Relaxed structures from a DFT study of SiH3SiH2SiH2 adsorbed on Si-terminated Mo5Si3(110)

They can include metastable forms and reference structures, such as a clean host or a free molecule. Learned potentials proposed many of the starting structures, and made any amorphous part.

A slab (H7Mo30Si27), relaxed in rev-vdW-DF2 with the first 21 atoms held:
64
Lattice="10.0396 0 0 -0.743 10.012 0 0 0 22.5" pbc="T T F"
Si 9.141 0.834 6
Si 7.344 2.503 6
Si 5.547 4.172 6
Si 3.75 5.84 6
Si 1.953 7.509 6
Si 0.156 9.178 6
Mo 6.842 0.161 7.01
Mo 1.4 1.508 7.01
Mo 3.248 3.498 7.01
Mo 7.846 4.845 7.01
Mo -0.346 6.835 7.01
Mo 4.251 8.183 7.01
Si 4.121 0.834 7.129
Si 0.527 4.172 7.129
Si 6.973 7.509 7.129
Mo 8.93 2.409 8.058
Mo 5.758 2.597 8.058
Mo 5.335 5.746 8.058
Mo 2.164 5.935 8.058
Mo 1.741 9.083 8.058
Mo 8.61 9.272 8.058
Mo 5.002 0.011 9.421
Si 0.779 0.839 9.399
Si 7.475 0.824 9.377
Mo 1.412 3.336 9.424
Si 3.857 4.163 9.396
Si 7.23 4.185 9.396
Mo -0.365 5.002 9.427
Si 0.277 7.503 9.386
Si 3.621 7.507 9.377
Mo 6.082 8.323 9.424
Mo 3.228 1.659 9.457
Mo 7.861 6.684 9.455
Mo 8.926 2.41 10.748
Mo 5.732 2.603 10.704
Mo 5.356 5.717 10.735
Mo 1.713 9.113 10.732
Mo 8.617 9.249 10.724
Mo 2.186 5.917 10.756
Mo 6.795 0.127 11.713
Si 0.54 4.165 11.717
Mo 4.254 8.204 11.718
Si 4.115 0.82 11.805
Mo -0.306 6.819 11.839
Si 6.957 7.517 11.806
Mo 1.348 1.506 11.932
Mo 3.247 3.517 11.919
Mo 7.887 4.834 11.915
Si 7.274 2.439 12.739
Si 9.05 0.768 12.76
Si 5.578 4.207 12.805
Si 3.782 5.913 12.799
Si 1.988 7.539 12.758
Si 0.125 9.154 12.816
H 4.256 3.222 13.393
H 1.165 1.72 13.767
H 8.096 4.722 13.771
Si 2.146 2.972 14.089
Si 9.233 5.832 14.072
H 8.463 6.614 15.106
H 2.932 2.278 15.174
Si 0.686 4.43 15.264
H 1.594 5.325 16.059
H -0.092 3.606 16.25

A slab (H7Mo30Si27), relaxed in rev-vdW-DF2 with the first 21 atoms held:
64
Lattice="10.0396 0 0 -0.743 10.012 0 0 0 22.5" pbc="T T F"
Si 9.141 0.834 6
Si 7.344 2.503 6
Si 5.547 4.172 6
Si 3.75 5.84 6
Si 1.953 7.509 6
Si 0.156 9.178 6
Mo 6.842 0.161 7.01
Mo 1.4 1.508 7.01
Mo 3.248 3.498 7.01
Mo 7.846 4.845 7.01
Mo -0.346 6.835 7.01
Mo 4.251 8.183 7.01
Si 4.121 0.834 7.129
Si 0.527 4.172 7.129
Si 6.973 7.509 7.129
Mo 8.93 2.409 8.058
Mo 5.758 2.597 8.058
Mo 5.335 5.746 8.058
Mo 2.164 5.935 8.058
Mo 1.741 9.083 8.058
Mo 8.61 9.272 8.058
Mo 5.009 0.018 9.416
Si 0.773 0.856 9.392
Si 7.466 0.856 9.38
Mo 1.424 3.35 9.44
Si 3.891 4.145 9.395
Si 7.231 4.164 9.397
Mo -0.365 4.988 9.414
Mo 7.855 6.684 9.43
Si 0.278 7.501 9.374
Si 3.635 7.503 9.374
Mo 6.091 8.334 9.413
Mo 3.233 1.657 9.458
Mo 5.359 5.744 10.72
Mo 2.171 5.908 10.732
Mo 1.741 9.1 10.71
Mo 8.612 9.259 10.713
Mo 8.952 2.382 10.784
Mo 5.746 2.623 10.79
Mo 6.816 0.11 11.711
Mo -0.338 6.809 11.721
Mo 4.259 8.219 11.711
Si 4.142 0.833 11.797
Si 0.516 4.163 11.751
Si 6.949 7.522 11.8
Mo 1.38 1.449 11.914
Mo 3.214 3.532 11.894
Mo 7.886 4.883 11.862
Si 1.959 7.516 12.728
Si 9.068 0.748 12.799
Si 5.542 4.235 12.795
Si 3.805 5.921 12.774
Si 0.081 9.07 12.793
Si 7.303 2.41 12.86
H 1.731 0.454 13.383
H 8.415 5.439 13.532
H 3.05 3.69 13.737
Si 1.994 2.507 14.072
Si 8.223 3.939 14.352
H 2.83 1.786 15.097
Si 0.351 3.703 15.273
H 7.285 4.395 15.429
H 0.808 5.107 15.566
H 0.146 3.012 16.588

A slab (H7Mo30Si27), relaxed in rev-vdW-DF2 with the first 21 atoms held:
64
Lattice="10.0396 0 0 -0.743 10.012 0 0 0 22.5" pbc="T T F"
Si 9.141 0.834 6
Si 7.344 2.503 6
Si 5.547 4.172 6
Si 3.75 5.84 6
Si 1.953 7.509 6
Si 0.156 9.178 6
Mo 6.842 0.161 7.01
Mo 1.4 1.508 7.01
Mo 3.248 3.498 7.01
Mo 7.846 4.845 7.01
Mo -0.346 6.835 7.01
Mo 4.251 8.183 7.01
Si 4.121 0.834 7.129
Si 0.527 4.172 7.129
Si 6.973 7.509 7.129
Mo 8.93 2.409 8.058
Mo 5.758 2.597 8.058
Mo 5.335 5.746 8.058
Mo 2.164 5.935 8.058
Mo 1.741 9.083 8.058
Mo 8.61 9.272 8.058
Mo 5.008 0.005 9.416
Si 0.786 0.832 9.391
Si 7.477 0.828 9.365
Mo 1.421 3.323 9.416
Si 3.862 4.162 9.393
Si 7.221 4.186 9.372
Si 0.292 7.497 9.373
Si 3.622 7.501 9.369
Mo 6.09 8.325 9.425
Mo 3.237 1.657 9.457
Mo -0.356 4.992 9.478
Mo 7.871 6.686 9.453
Mo 8.933 2.394 10.747
Mo 5.738 2.603 10.704
Mo 5.347 5.721 10.737
Mo 1.719 9.109 10.732
Mo 8.625 9.273 10.738
Mo 2.193 5.915 10.756
Mo 6.81 0.133 11.692
Mo 4.267 8.195 11.695
Si 4.133 0.807 11.8
Si 0.602 4.106 11.753
Mo 7.832 4.797 11.818
Mo -0.351 6.932 11.823
Si 6.964 7.515 11.814
Mo 1.374 1.497 11.9
Mo 3.289 3.503 11.909
Si 7.263 2.429 12.747
Si 9.059 0.784 12.782
Si 3.772 5.913 12.818
Si 2.009 7.572 12.777
Si 5.596 4.248 12.862
Si 0.165 9.192 12.865
H 4.289 3.205 13.385
Si 9.649 5.207 13.641
H 1.206 1.65 13.742
H 8.098 4.831 13.725
H 9.447 6.849 13.664
Si 2.336 2.759 14.081
H 3.125 1.966 15.09
Si 0.89 4.183 15.312
H 1.622 5.232 16.088
H -0.045 3.461 16.233

A slab (H7Mo30Si27), relaxed in rev-vdW-DF2 with the first 21 atoms held:
64
Lattice="10.0396 0 0 -0.743 10.012 0 0 0 22.5" pbc="T T F"
Si 9.141 0.834 6
Si 7.344 2.503 6
Si 5.547 4.172 6
Si 3.75 5.84 6
Si 1.953 7.509 6
Si 0.156 9.178 6
Mo 6.842 0.161 7.01
Mo 1.4 1.508 7.01
Mo 3.248 3.498 7.01
Mo 7.846 4.845 7.01
Mo -0.346 6.835 7.01
Mo 4.251 8.183 7.01
Si 4.121 0.834 7.129
Si 0.527 4.172 7.129
Si 6.973 7.509 7.129
Mo 8.93 2.409 8.058
Mo 5.758 2.597 8.058
Mo 5.335 5.746 8.058
Mo 2.164 5.935 8.058
Mo 1.741 9.083 8.058
Mo 8.61 9.272 8.058
Mo 5 0.009 9.43
Si 0.775 0.831 9.4
Si 7.459 0.833 9.372
Mo 1.413 3.33 9.385
Si 3.87 4.167 9.401
Si 7.225 4.18 9.426
Mo -0.367 5.008 9.384
Si 0.268 7.513 9.395
Si 3.637 7.512 9.37
Mo 6.095 8.331 9.436
Mo 3.232 1.665 9.459
Mo 7.859 6.679 9.459
Mo 8.914 2.374 10.736
Mo 2.176 5.969 10.712
Mo 1.715 9.143 10.738
Mo 8.631 9.201 10.747
Mo 5.738 2.603 10.769
Mo 5.363 5.736 10.769
Si 0.521 4.17 11.6
Mo 6.803 0.106 11.707
Mo 4.296 8.213 11.71
Si 4.103 0.845 11.809
Si 7.004 7.454 11.829
Mo 1.311 1.504 11.904
Mo 3.137 3.545 11.92
Mo -0.257 6.812 11.887
Mo 7.954 4.788 11.976
Si 2.048 7.617 12.744
Si 9.045 0.73 12.755
Si 7.331 2.424 12.761
Si 5.408 4.107 12.847
Si 3.731 5.905 12.758
Si 0.15 9.169 12.88
H 3.454 3.124 13.586
H 0.22 6.425 13.642
H 1.044 1.925 13.732
Si 1.593 3.444 13.903
Si 9.591 4.957 13.902
Si 6.868 4.999 14.357
H 6.526 6.369 14.867
H 2.024 3.283 15.338
H 9.359 5.309 15.357
H 7.138 4.08 15.504
